Relaxed structures: Ge0.9375Sn0.0625/Si0.78125Ge0.21875 on Si0.5Ge0.5(001)

Each layer is strained to the substrate's lattice, and an alloy is one quasirandom cell.

A superlattice of the two layers (Ge55Si39Sn2), relaxed in r2SCAN:
96
Lattice="7.8362 0 0 0 7.8362 0 0 0 33.7724" pbc="T T T"
Ge 3.936 3.919 0.707
Ge 7.816 3.912 0.72
Ge 3.924 7.833 0.724
Ge 7.828 0.003 0.75
Ge 1.964 3.922 2.124
Ge 5.867 0.001 2.195
Ge 5.87 3.915 2.188
Ge 1.967 7.829 2.179
Ge 1.974 1.986 3.577
Ge 5.861 1.96 3.631
Ge 1.959 5.846 3.598
Ge 5.873 5.874 3.639
Ge 0.021 1.98 5.013
Ge 3.895 1.979 5.069
Ge 0.017 5.853 5.064
Ge 3.897 5.852 5.069
Ge 0.079 0.026 6.426
Ge 0.001 3.887 6.519
Ge 3.829 7.834 6.468
Ge 3.916 3.915 6.559
Ge 1.934 0.026 7.971
Sn 5.891 0.019 7.992
Ge 1.94 3.898 7.987
Ge 5.895 3.885 7.998
Ge 1.878 5.882 9.378
Ge 1.958 1.962 9.477
Ge 5.972 5.78 9.478
Ge 5.871 2.041 9.575
Ge 0.021 1.981 10.966
Ge 3.892 1.983 10.987
Ge 0.034 5.855 10.952
Sn 3.898 5.864 10.964
Ge 0.005 -0.001 12.386
Ge 0.035 3.92 12.437
Ge 3.918 0.087 12.492
Ge 3.889 3.841 12.53
Ge 1.931 0.02 13.888
Ge 5.91 0.017 13.878
Ge 1.938 3.9 13.949
Ge 5.901 3.906 13.886
Ge 5.914 1.959 15.338
Ge 1.953 5.894 15.337
Ge 5.886 5.882 15.314
Ge 1.927 1.943 15.377
Ge 3.934 1.928 16.756
Ge 7.824 1.96 16.833
Ge 3.926 5.91 16.762
Ge 7.831 5.88 16.791
Si 3.932 0.004 18.178
Ge 3.927 3.916 18.176
Si 7.831 3.927 18.2
Si 7.825 7.829 18.191
Si 1.959 0.021 19.494
Si 1.942 3.9 19.534
Si 5.88 7.832 19.539
Si 5.898 3.925 19.562
Si 1.954 1.947 20.868
Si 5.885 1.954 20.884
Ge 1.96 5.893 20.884
Si 5.879 5.885 20.902
Si 3.915 1.931 22.206
Si 0.006 1.952 22.229
Si 3.938 5.907 22.253
Si 7.819 5.886 22.259
Si 3.921 0.015 23.602
Si 7.835 0.008 23.591
Si 0.023 3.913 23.57
Ge 3.894 3.905 23.582
Si 1.95 0.023 24.933
Si 5.887 0.027 24.939
Si 1.928 3.897 24.96
Ge 5.91 3.893 24.967
Si 5.911 1.926 26.326
Si 1.924 1.952 26.301
Ge 1.949 5.886 26.325
Ge 5.885 5.914 26.352
Si 0.002 1.948 27.69
Ge 3.915 1.929 27.659
Si 0.006 5.887 27.741
Si 3.911 5.905 27.712
Si 7.833 3.905 29.048
Si 0.005 0.011 29.063
Ge 3.92 3.931 29.072
Si 3.912 7.824 29.074
Si 1.955 0.026 30.405
Si 5.88 0.002 30.405
Si 1.928 3.89 30.415
Si 5.908 3.914 30.431
Si 5.881 1.95 31.762
Si 1.953 1.955 31.774
Ge 1.946 5.878 31.772
Si 5.888 5.884 31.757
Si 7.829 1.948 33.112
Si 3.923 1.955 33.1
Si 3.948 5.878 33.108
Si 7.803 5.886 33.137
